Relaxed structures from a DFT study of Zr(NMe2)4 adsorbed on β-Si3N4(0001) with 6.0 NH2 and 6.0 NH per nm²

They can include metastable forms and reference structures, such as a clean host or a free molecule. Learned potentials proposed many of the starting structures, and made any amorphous part.

A slab (C8H69N73Si45Zr), relaxed in r2SCAN+rVV10 with the first 60 atoms held:
196
Lattice="13.1581 0 0 -6.5791 11.3953 0 0 0 33" pbc="T T F"
H 10.907 0.976 5
H 6.859 1.361 5
H 1.971 1.461 5
H 4.328 4.775 5
H 0.28 5.159 5
H 8.55 5.26 5
H -2.251 8.573 5
H 6.859 8.957 5
H 1.971 9.058 5
H 4.546 1.866 5.36
H -0.657 2.727 5.36
H 9.268 3.005 5.359
H -2.033 5.664 5.36
H 5.922 6.525 5.36
H 2.689 6.803 5.359
H 4.546 9.463 5.36
H -0.657 10.323 5.36
H -3.89 10.602 5.359
N 8.772 0 6.197
Si 10.487 0.212 6.197
Si 7.731 1.379 6.197
Si 1.52 2.207 6.197
N -0.203 2.392 6.197
N 4.609 2.426 6.197
N 8.752 2.779 6.197
N 2.193 3.798 6.197
Si 3.908 4.011 6.197
Si 1.152 5.177 6.197
Si 8.099 6.006 6.197
N -1.97 6.225 6.197
N 6.376 6.191 6.197
N 2.173 6.577 6.197
N -4.386 7.597 6.197
Si -2.672 7.809 6.197
Si 7.731 8.975 6.197
Si 1.52 9.804 6.197
N -0.203 9.989 6.197
N 4.609 10.023 6.197
N -4.406 10.375 6.197
N 4.386 0 7.649
N 10.985 1.02 7.649
N 1.97 1.372 7.649
N 6.782 1.406 7.649
Si 5.059 1.591 7.649
Si -1.152 2.42 7.649
Si 9.251 3.586 7.649
N -2.193 3.799 7.649
N 4.406 4.818 7.649
N 0.203 5.205 7.649
N 8.549 5.171 7.649
Si -1.52 5.389 7.649
Si 5.427 6.218 7.649
Si 2.672 7.384 7.649
N 4.386 7.597 7.649
N -2.173 8.617 7.649
N 1.97 8.969 7.649
N 6.782 9.003 7.649
Si 5.059 9.188 7.649
Si -1.152 10.017 7.649
Si -3.908 11.183 7.649
N 8.772 0 9.132
Si 10.493 0.2 9.102
Si 7.738 1.391 9.102
Si 1.505 2.208 9.101
N -0.22 2.393 9.095
N 4.617 2.412 9.095
N 8.759 2.793 9.095
N 2.193 3.799 9.131
Si 3.914 3.998 9.102
Si 1.159 5.189 9.101
Si 8.085 6.007 9.102
N -1.962 6.211 9.094
N 6.36 6.191 9.095
N 2.182 6.591 9.095
N -4.386 7.597 9.131
Si -2.665 7.797 9.102
Si 7.738 8.987 9.103
Si 1.506 9.805 9.102
N -0.219 9.988 9.095
N 4.618 10.01 9.095
N -4.398 10.389 9.094
N 10.989 1.004 10.557
N 1.951 1.376 10.556
N 6.794 1.419 10.557
Si 5.074 1.584 10.556
Si -1.166 2.411 10.555
Si 9.243 3.604 10.557
N 10.963 3.8 10.649
N 4.413 4.8 10.556
N 0.216 5.22 10.555
N 8.528 5.176 10.557
Si -1.505 5.386 10.555
Si 5.418 6.207 10.557
Si 2.67 7.401 10.556
N -2.167 8.596 10.557
N 1.954 8.973 10.556
N 6.798 9.019 10.559
Si 5.079 9.185 10.558
Si -1.164 10.001 10.557
Si -3.912 11.197 10.556
N -2.193 11.393 10.649
N 4.389 7.598 10.65
N -0.16 2.424 11.937
N 4.56 2.448 11.938
N 8.752 2.722 11.937
N -2.017 6.249 11.938
N 6.421 6.219 11.941
N 2.178 6.524 11.938
N -0.153 10.018 11.935
N 4.559 10.053 11.936
N -4.403 10.323 11.94
Si 10.476 0.23 12.019
Si 7.722 1.361 12.02
Si 1.534 2.212 12.015
Si 3.896 4.022 12.016
Si 1.147 5.163 12.015
Si 8.117 6.009 12.024
Si -2.681 7.824 12.025
Si 7.723 8.961 12.028
Si 1.54 9.806 12.019
N 8.772 0.001 12.188
N 2.192 3.799 12.18
N -4.386 7.598 12.19
H 4.139 1.816 12.618
H 9.507 2.682 12.62
H -0.498 3.104 12.618
H -2.443 5.614 12.612
H 2.936 6.476 12.618
H 6.086 6.908 12.614
H 4.15 9.419 12.621
H -3.639 10.271 12.613
H -0.497 10.689 12.621
N 10.919 1.13 13.431
N 6.721 1.295 13.431
N 2.089 1.375 13.422
N 4.342 4.923 13.422
N 0.144 5.1 13.422
N 8.676 5.167 13.417
N -2.227 8.72 13.419
N 6.719 8.902 13.422
N 2.098 8.972 13.43
H 1.777 0.42 13.53
H 5.324 5.133 13.533
H -0.526 5.848 13.53
H 11.901 1.332 13.558
H 6.053 2.043 13.559
H 8.368 4.217 13.56
H 1.784 8.021 13.559
H -1.25 8.932 13.558
H 6.047 9.642 13.56
H 10.497 0.791 14.284
H 7.221 1.093 14.285
H 1.998 1.895 14.284
H 3.935 4.587 14.284
H 0.642 4.92 14.283
H 8.754 5.69 14.281
H -2.722 8.542 14.285
H 7.131 8.577 14.29
H 2.023 9.507 14.285
H -2.268 4.833 15.008
H 5.394 7.077 14.999
H -3.164 10.822 14.985
H 6.592 5.837 15.383
H -4.823 10.413 15.443
H -1.675 6.417 15.523
C 5.998 6.649 15.81
C -3.801 10.504 15.821
C -2.16 5.501 15.872
H 8.765 3.964 16.041
H -1.28 9.475 16.008
H 5.571 9.303 16.131
N 6.859 7.646 16.41
N -3.357 9.244 16.373
N 9.716 5.811 16.468
H 5.301 6.217 16.546
H -1.488 5.008 16.592
H -3.779 11.308 16.574
C -1.983 9.299 16.835
C 8.999 4.625 16.89
C 6.099 8.764 16.933
Zr -4.335 7.567 17.038
H -1.694 8.352 17.312
H 8.042 4.892 17.361
H 6.757 9.49 17.428
H 9.571 4.035 17.622
H -1.832 10.096 17.578
H 5.348 8.445 17.671
H -4.442 9.821 19.028
N -4.286 7.727 19.106
H 9.08 5.686 19.556
C -4.402 9.01 19.762
C 8.981 6.65 20.062
H 7.85 9.078 20.385
H -3.542 9.21 20.421
H 8.101 6.593 20.721
H -3.296 6.771 20.713

A slab (C8H69N73Si45Zr), relaxed in r2SCAN+rVV10 with the first 60 atoms held:
196
Lattice="13.1581 0 0 -6.5791 11.3953 0 0 0 33" pbc="T T F"
H 10.907 0.976 5
H 6.859 1.361 5
H 1.971 1.461 5
H 4.328 4.775 5
H 0.28 5.159 5
H 8.55 5.26 5
H -2.251 8.573 5
H 6.859 8.957 5
H 1.971 9.058 5
H 4.546 1.866 5.36
H -0.657 2.727 5.36
H 9.268 3.005 5.359
H -2.033 5.664 5.36
H 5.922 6.525 5.36
H 2.689 6.803 5.359
H 4.546 9.463 5.36
H -0.657 10.323 5.36
H -3.89 10.602 5.359
N 8.772 0 6.197
Si 10.487 0.212 6.197
Si 7.731 1.379 6.197
Si 1.52 2.207 6.197
N -0.203 2.392 6.197
N 4.609 2.426 6.197
N 8.752 2.779 6.197
N 2.193 3.798 6.197
Si 3.908 4.011 6.197
Si 1.152 5.177 6.197
Si 8.099 6.006 6.197
N -1.97 6.225 6.197
N 6.376 6.191 6.197
N 2.173 6.577 6.197
N -4.386 7.597 6.197
Si -2.672 7.809 6.197
Si 7.731 8.975 6.197
Si 1.52 9.804 6.197
N -0.203 9.989 6.197
N 4.609 10.023 6.197
N -4.406 10.375 6.197
N 4.386 0 7.649
N 10.985 1.02 7.649
N 1.97 1.372 7.649
N 6.782 1.406 7.649
Si 5.059 1.591 7.649
Si -1.152 2.42 7.649
Si 9.251 3.586 7.649
N -2.193 3.799 7.649
N 4.406 4.818 7.649
N 0.203 5.205 7.649
N 8.549 5.171 7.649
Si -1.52 5.389 7.649
Si 5.427 6.218 7.649
Si 2.672 7.384 7.649
N 4.386 7.597 7.649
N -2.173 8.617 7.649
N 1.97 8.969 7.649
N 6.782 9.003 7.649
Si 5.059 9.188 7.649
Si -1.152 10.017 7.649
Si -3.908 11.183 7.649
Si 10.493 0.199 9.103
Si 7.74 1.387 9.099
Si 1.506 2.206 9.107
N -0.219 2.386 9.097
N 4.613 2.411 9.1
N 8.759 2.79 9.093
N 2.192 3.796 9.123
Si 3.91 4 9.1
Si 1.161 5.189 9.098
Si 8.085 6.008 9.1
N -1.962 6.212 9.094
N 6.361 6.19 9.094
N 2.183 6.591 9.094
N -4.386 7.599 9.128
Si -2.666 7.796 9.101
Si 7.739 8.99 9.1
Si 1.506 9.804 9.102
N -0.22 9.989 9.097
N 4.618 10.01 9.096
N -4.4 10.395 9.102
N 2.194 11.394 9.127
Si 9.249 3.603 10.55
N 4.401 4.806 10.549
N 0.219 5.217 10.545
N 8.537 5.175 10.55
N 10.985 1.002 10.558
N 1.949 1.383 10.576
N 6.797 1.405 10.554
Si 5.077 1.581 10.555
Si -1.167 2.405 10.556
N -2.192 3.798 10.642
Si -1.498 5.383 10.553
Si 5.417 6.204 10.555
Si 2.669 7.4 10.557
N -2.171 8.599 10.556
N 1.954 8.974 10.556
N 6.796 9.017 10.552
Si 5.076 9.185 10.559
Si -1.165 10.002 10.557
Si -3.921 11.201 10.571
N 4.389 7.597 10.653
N -2.198 11.392 10.663
N -0.175 2.412 11.946
N 4.588 2.472 11.929
N 8.751 2.731 11.932
N -2.006 6.248 11.933
N 6.425 6.198 11.934
N 2.166 6.532 11.939
N -0.157 10.011 11.939
N 4.568 10.055 11.944
Si 10.48 0.232 12.028
Si 7.734 1.365 12.01
Si 1.514 2.24 12.03
Si 3.901 4.034 12.018
Si 1.139 5.167 12.015
Si 8.121 5.998 12.016
Si -2.676 7.813 12.015
Si 7.72 8.941 12.014
Si 1.54 9.803 12.021
N -4.418 10.325 11.963
N 2.2 3.808 12.158
N -4.38 7.589 12.171
N 2.192 11.393 12.18
H 9.506 2.688 12.617
H -0.526 3.078 12.634
H -2.401 5.615 12.627
H 2.915 6.491 12.629
H 6.089 6.878 12.617
H 4.144 9.421 12.621
H -3.642 10.237 12.622
H -0.518 10.66 12.635
H 4.582 1.902 12.764
N 10.887 1.14 13.44
N 6.752 1.333 13.444
N 4.34 4.913 13.43
N 0.148 5.056 13.403
N 8.688 5.178 13.427
N -2.243 8.715 13.427
N 6.697 8.806 13.394
N 2.1 8.977 13.431
H 1.574 0.46 13.455
H 6.016 9.534 13.546
N 1.858 1.435 13.556
H 8.384 4.227 13.578
H 5.315 5.12 13.59
H -0.509 5.79 13.609
H 1.785 8.03 13.58
H -1.261 8.893 13.579
H 11.855 1.328 13.66
H 2.858 1.411 13.743
H 6.29 2.194 13.703
H 7.245 0.964 14.247
H 0.607 4.679 14.229
H 10.385 0.858 14.271
H 3.863 4.629 14.272
H 8.646 5.72 14.278
H -2.691 8.396 14.276
H 7.168 8.559 14.252
H 2.077 9.518 14.284
H 4.833 0.009 14.756
H -5.824 10.761 15.025
H -3.433 10.989 15.052
H 5.589 10.763 15.271
C 4.014 0.101 15.487
H 2.152 6.016 15.543
N 3.713 1.48 15.814
C 6.556 10.965 15.762
H 5.726 2.139 15.948
H -0.322 5.567 15.975
Zr 1.737 2.154 16.149
N 1.273 4.179 16.141
N 0.063 0.919 16.248
H 3.272 4.827 16.232
H -0.81 3.898 16.261
C 2.256 5.228 16.306
H -2.268 10.917 16.378
C 4.803 2.085 16.547
C -0.054 4.646 16.511
H 6.66 10.222 16.573
H 11.196 1.118 16.837
H 4.552 3.103 16.852
C 12.215 1.163 17.259
H 2.177 5.713 17.291
H 5.046 1.525 17.465
H -0.124 4.869 17.586
H -0.818 2.146 17.715
H 2.508 0.142 18.01
H 12.261 0.418 18.07
N 2.022 2.182 18.209
C 2.358 0.9 18.788
H 1.604 4.145 18.797
C 1.837 3.174 19.233
H 3.287 0.944 19.381
H 1.567 0.527 19.458
H 1.018 2.911 19.925
H 2.741 3.295 19.855

A slab (C8H69N73Si45Zr), relaxed in r2SCAN+rVV10 with the first 60 atoms held:
196
Lattice="13.1581 0 0 -6.5791 11.3953 0 0 0 33" pbc="T T F"
H 10.907 0.976 5
H 6.859 1.361 5
H 1.971 1.461 5
H 4.328 4.775 5
H 0.28 5.159 5
H 8.55 5.26 5
H -2.251 8.573 5
H 6.859 8.957 5
H 1.971 9.058 5
H 4.546 1.866 5.36
H -0.657 2.727 5.36
H 9.268 3.005 5.359
H -2.033 5.664 5.36
H 5.922 6.525 5.36
H 2.689 6.803 5.359
H 4.546 9.463 5.36
H -0.657 10.323 5.36
H -3.89 10.602 5.359
N 8.772 0 6.197
Si 10.487 0.212 6.197
Si 7.731 1.379 6.197
Si 1.52 2.207 6.197
N -0.203 2.392 6.197
N 4.609 2.426 6.197
N 8.752 2.779 6.197
N 2.193 3.798 6.197
Si 3.908 4.011 6.197
Si 1.152 5.177 6.197
Si 8.099 6.006 6.197
N -1.97 6.225 6.197
N 6.376 6.191 6.197
N 2.173 6.577 6.197
N -4.386 7.597 6.197
Si -2.672 7.809 6.197
Si 7.731 8.975 6.197
Si 1.52 9.804 6.197
N -0.203 9.989 6.197
N 4.609 10.023 6.197
N -4.406 10.375 6.197
N 4.386 0 7.649
N 10.985 1.02 7.649
N 1.97 1.372 7.649
N 6.782 1.406 7.649
Si 5.059 1.591 7.649
Si -1.152 2.42 7.649
Si 9.251 3.586 7.649
N -2.193 3.799 7.649
N 4.406 4.818 7.649
N 0.203 5.205 7.649
N 8.549 5.171 7.649
Si -1.52 5.389 7.649
Si 5.427 6.218 7.649
Si 2.672 7.384 7.649
N 4.386 7.597 7.649
N -2.173 8.617 7.649
N 1.97 8.969 7.649
N 6.782 9.003 7.649
Si 5.059 9.188 7.649
Si -1.152 10.017 7.649
Si -3.908 11.183 7.649
N 8.772 0 9.131
Si 10.493 0.201 9.101
Si 7.737 1.391 9.101
Si 1.507 2.208 9.102
N -0.218 2.392 9.095
N 4.617 2.413 9.095
N 8.759 2.792 9.095
N 2.193 3.798 9.131
Si 3.914 3.999 9.103
Si 1.158 5.188 9.102
Si 8.085 6.006 9.102
N -1.964 6.211 9.094
N 6.36 6.191 9.095
N 2.181 6.59 9.095
N -4.386 7.597 9.133
Si -2.665 7.798 9.102
Si 7.738 8.987 9.102
Si 1.506 9.804 9.101
N -0.219 9.989 9.095
N 4.617 10.01 9.095
N -4.398 10.388 9.095
N 10.992 1.004 10.554
N 1.954 1.375 10.555
N 6.793 1.421 10.554
Si 5.073 1.591 10.559
Si -1.16 2.409 10.558
Si 9.246 3.601 10.558
N 4.411 4.803 10.556
N 0.213 5.218 10.554
N 8.53 5.174 10.558
Si -1.506 5.384 10.555
Si 5.415 6.208 10.556
Si 2.665 7.397 10.559
N -2.167 8.6 10.557
N 1.952 8.971 10.554
N 6.794 9.018 10.558
Si 5.074 9.185 10.558
Si -1.162 10.006 10.558
Si -3.91 11.198 10.555
N 4.388 0.002 10.652
N -2.193 3.797 10.65
N 4.384 7.598 10.651
N -0.155 2.419 11.943
N 4.562 2.458 11.944
N 8.751 2.725 11.94
N -2.025 6.248 11.936
N 6.422 6.226 11.937
N 2.169 6.522 11.943
N -0.156 10.014 11.94
N 4.565 10.051 11.941
N -4.398 10.317 11.937
Si 10.475 0.228 12.014
Si 7.724 1.36 12.013
Si 1.543 2.209 12.019
Si 3.895 4.033 12.023
Si 1.138 5.157 12.021
Si 8.115 6.008 12.02
Si -2.682 7.823 12.019
Si 7.724 8.96 12.02
Si 1.54 9.807 12.013
N 8.773 0 12.173
N 2.192 3.799 12.178
N -4.386 7.597 12.188
H 4.121 1.827 12.615
H 9.511 2.671 12.618
H -0.477 3.121 12.611
H -2.45 5.615 12.613
H 2.938 6.451 12.613
H 6.085 6.908 12.615
H 4.136 9.421 12.618
H -3.636 10.263 12.613
H -0.488 10.7 12.618
N 10.907 1.143 13.414
N 6.715 1.275 13.413
N 2.119 1.371 13.418
N 4.324 4.956 13.418
N 0.124 5.067 13.415
N 8.672 5.174 13.43
N -2.238 8.722 13.43
N 6.724 8.897 13.431
N 2.118 8.976 13.413
H 1.823 0.408 13.503
H 11.883 1.383 13.511
H 6.021 2.002 13.508
H 5.304 5.178 13.521
H -0.561 5.804 13.511
H 1.841 8.01 13.509
H 8.362 4.22 13.554
H -1.257 8.931 13.553
H 6.05 9.639 13.555
H 10.52 0.797 14.281
H 7.207 1.115 14.281
H 1.982 1.874 14.289
H 3.934 4.61 14.29
H 0.621 4.911 14.287
H 8.59 5.705 14.286
H -2.656 8.384 14.285
H 7.223 8.698 14.287
H 2.011 9.483 14.281
H 0.009 0.903 15.2
H 5.646 3.225 15.166
H 0.971 7.084 15.19
H 4.396 2 15.406
H 2.641 6.616 15.533
H -0.577 2.514 15.633
C 4.975 2.777 15.912
C -0.075 1.625 16.024
C 1.643 6.7 15.97
H 2.222 0.149 16.094
H -0.89 5.645 16.085
H 5.401 5.439 16.245
N 4.108 3.779 16.488
N 1.188 5.42 16.458
N 1.227 1.966 16.552
H 5.614 2.297 16.672
H 12.439 1.17 16.792
H 1.674 7.457 16.771
C -0.19 5.459 16.913
C 1.986 0.797 16.952
C 4.862 4.891 17.034
Zr 2.139 3.72 17.101
H 2.948 1.09 17.399
H -0.478 4.5 17.367
H 4.197 5.614 17.525
H 1.451 0.192 17.698
H -0.349 6.237 17.675
H 5.6 4.565 17.782
H 2.249 5.973 19.108
N 2.095 3.877 19.167
H 1.887 1.834 19.605
C 2.208 5.156 19.835
C 1.983 2.795 20.117
H 3.113 5.219 20.46
H 1.347 5.348 20.494
H 2.863 2.734 20.777
H 1.102 2.911 20.767

A slab (C8H69N73Si45Zr), relaxed in r2SCAN+rVV10 with the first 60 atoms held:
196
Lattice="13.1581 0 0 -6.5791 11.3953 0 0 0 33" pbc="T T F"
H 10.907 0.976 5
H 6.859 1.361 5
H 1.971 1.461 5
H 4.328 4.775 5
H 0.28 5.159 5
H 8.55 5.26 5
H -2.251 8.573 5
H 6.859 8.957 5
H 1.971 9.058 5
H 4.546 1.866 5.36
H -0.657 2.727 5.36
H 9.268 3.005 5.359
H -2.033 5.664 5.36
H 5.922 6.525 5.36
H 2.689 6.803 5.359
H 4.546 9.463 5.36
H -0.657 10.323 5.36
H -3.89 10.602 5.359
N 8.772 0 6.197
Si 10.487 0.212 6.197
Si 7.731 1.379 6.197
Si 1.52 2.207 6.197
N -0.203 2.392 6.197
N 4.609 2.426 6.197
N 8.752 2.779 6.197
N 2.193 3.798 6.197
Si 3.908 4.011 6.197
Si 1.152 5.177 6.197
Si 8.099 6.006 6.197
N -1.97 6.225 6.197
N 6.376 6.191 6.197
N 2.173 6.577 6.197
N -4.386 7.597 6.197
Si -2.672 7.809 6.197
Si 7.731 8.975 6.197
Si 1.52 9.804 6.197
N -0.203 9.989 6.197
N 4.609 10.023 6.197
N -4.406 10.375 6.197
N 4.386 0 7.649
N 10.985 1.02 7.649
N 1.97 1.372 7.649
N 6.782 1.406 7.649
Si 5.059 1.591 7.649
Si -1.152 2.42 7.649
Si 9.251 3.586 7.649
N -2.193 3.799 7.649
N 4.406 4.818 7.649
N 0.203 5.205 7.649
N 8.549 5.171 7.649
Si -1.52 5.389 7.649
Si 5.427 6.218 7.649
Si 2.672 7.384 7.649
N 4.386 7.597 7.649
N -2.173 8.617 7.649
N 1.97 8.969 7.649
N 6.782 9.003 7.649
Si 5.059 9.188 7.649
Si -1.152 10.017 7.649
Si -3.908 11.183 7.649
Si 10.494 0.199 9.1
Si 7.74 1.387 9.101
Si 1.507 2.208 9.102
N -0.219 2.388 9.099
N 4.613 2.413 9.1
N 8.758 2.792 9.094
N 2.191 3.798 9.119
Si 3.91 4.003 9.101
Si 1.16 5.189 9.099
Si 8.084 6.007 9.102
N -1.965 6.209 9.094
N 6.36 6.191 9.095
N 2.18 6.592 9.095
N -4.387 7.598 9.129
Si -2.666 7.795 9.1
Si 7.738 8.988 9.103
Si 1.507 9.804 9.102
N -0.219 9.987 9.096
N 4.619 10.01 9.096
N -4.399 10.391 9.097
N 2.195 11.394 9.127
N 4.395 4.813 10.548
N 0.215 5.218 10.55
N 10.986 1 10.554
N 1.957 1.382 10.561
N 6.798 1.405 10.557
Si 5.078 1.582 10.553
Si -1.161 2.401 10.564
Si 9.249 3.605 10.552
N -2.19 3.793 10.649
N 8.533 5.177 10.556
Si -1.503 5.38 10.553
Si 5.414 6.206 10.557
Si 2.669 7.4 10.558
N -2.169 8.594 10.556
N 1.951 8.973 10.556
N 6.797 9.018 10.56
Si 5.078 9.185 10.558
Si -1.165 9.998 10.555
Si -3.913 11.2 10.558
N 4.388 7.6 10.65
N -2.192 11.39 10.652
N 4.584 2.471 11.925
N 8.751 2.734 11.934
N -2.014 6.241 11.935
N 6.418 6.206 11.941
N 2.171 6.532 11.941
N -0.158 10.009 11.939
N 4.569 10.053 11.941
N -4.399 10.319 11.942
Si 10.476 0.226 12.017
Si 7.737 1.366 12.011
Si 1.532 2.234 12.017
N -0.163 2.397 11.957
Si 3.902 4.037 12.021
Si 1.145 5.166 12.011
Si 8.114 6.004 12.023
Si -2.682 7.809 12.015
Si 7.723 8.958 12.025
Si 1.538 9.8 12.022
N 2.197 3.807 12.136
N 8.771 7.595 12.182
N 2.189 11.39 12.175
H 9.511 2.684 12.613
H -2.42 5.609 12.624
H 2.923 6.477 12.627
H 6.067 6.861 12.638
H 4.164 9.42 12.629
H -3.645 10.258 12.625
H -0.513 3.051 12.657
H -0.541 10.624 12.651
H 4.78 1.969 12.781
N 10.873 1.137 13.421
N 0.16 5.08 13.426
N 8.684 5.181 13.432
N -2.225 8.692 13.428
N 6.731 8.898 13.438
N 2.097 8.98 13.432
H 1.508 0.471 13.483
H 2.944 1.164 13.468
N 1.952 1.39 13.508
N 6.767 1.371 13.46
N 4.303 4.89 13.453
H 8.393 4.226 13.577
H 5.272 5.105 13.634
H -0.498 5.831 13.58
H 1.805 8.026 13.586
H -1.236 8.827 13.586
H 6.066 9.645 13.579
H 11.834 1.327 13.673
H 6.459 2.282 13.778
H 7.211 0.892 14.233
H 10.331 0.881 14.234
H 3.832 4.486 14.266
H 0.702 4.892 14.259
H 8.636 5.719 14.286
H -2.686 8.389 14.275
H 7.23 8.687 14.292
H 2.101 9.518 14.286
H -2.201 10.949 14.479
H 4.398 1.247 14.983
C 4.257 0.221 15.347
H 11.075 2.651 15.435
H 11.661 0.141 15.745
H -0.832 3.82 15.8
H 2.399 5.621 15.913
H 5.103 0.022 16.03
N 2.983 0.079 16.006
N -0.211 1.823 15.991
N 3.036 3.586 15.975
H -3.867 9.368 15.953
Zr 1.869 1.826 16.062
C -1.226 2.846 16.095
H 4.999 2.874 16.241
H 4.868 4.635 16.205
H 1.13 4.446 16.27
C 12.452 0.526 16.407
C 2.194 4.672 16.437
H 6.678 11.175 16.386
C 4.365 3.713 16.539
C -3.754 10.206 16.664
H -1.623 2.934 17.12
H -2.888 9.967 17.302
H -4.637 10.219 17.307
H 12.051 0.541 17.432
H 2.302 4.854 17.518
H 4.343 3.742 17.64
N 1.839 1.741 18.16
H 3.837 1.092 18.261
H -0.113 2.423 18.518
C 3.006 1.35 18.922
C 0.772 2.099 19.065
H 2.802 0.474 19.56
H 3.348 2.153 19.595
H 0.481 1.254 19.713
H 1.064 2.919 19.741

The free adsorbate (C8H24N4Zr), relaxed in r2SCAN+rVV10:
37
C8H24N4Zr
Zr 0.022 -0.027 -0.047
C -2.458 -0.631 -1.815
N -1.933 0.103 -0.683
C -2.97 0.834 0.011
H -3.237 -1.349 -1.515
H -2.909 0.041 -2.56
H -1.662 -1.191 -2.314
H -3.452 1.574 -0.644
H -2.557 1.37 0.87
H -3.762 0.168 0.387
C 2.017 -2.135 -1.469
N 0.859 -1.79 -0.683
C 0.092 -2.949 -0.275
H 1.74 -2.67 -2.39
H 2.561 -1.234 -1.758
H 2.709 -2.786 -0.914
H -0.796 -2.646 0.299
H 0.673 -3.63 0.365
H -0.269 -3.531 -1.136
C 0.639 2.65 -1.733
N 1.024 1.572 -0.856
C 2.382 1.712 -0.368
H -0.39 2.513 -2.069
H 1.284 2.699 -2.624
H 0.709 3.629 -1.234
H 2.636 0.892 0.316
H 3.117 1.691 -1.186
H 2.529 2.652 0.185
C -0.066 1.428 2.637
N 0.104 0.133 2.014
C 0.369 -0.9 2.987
H -0.222 2.205 1.881
H -0.932 1.448 3.317
H 0.817 1.719 3.227
H 0.509 -1.867 2.498
H 1.28 -0.69 3.57
H -0.456 -1.006 3.708
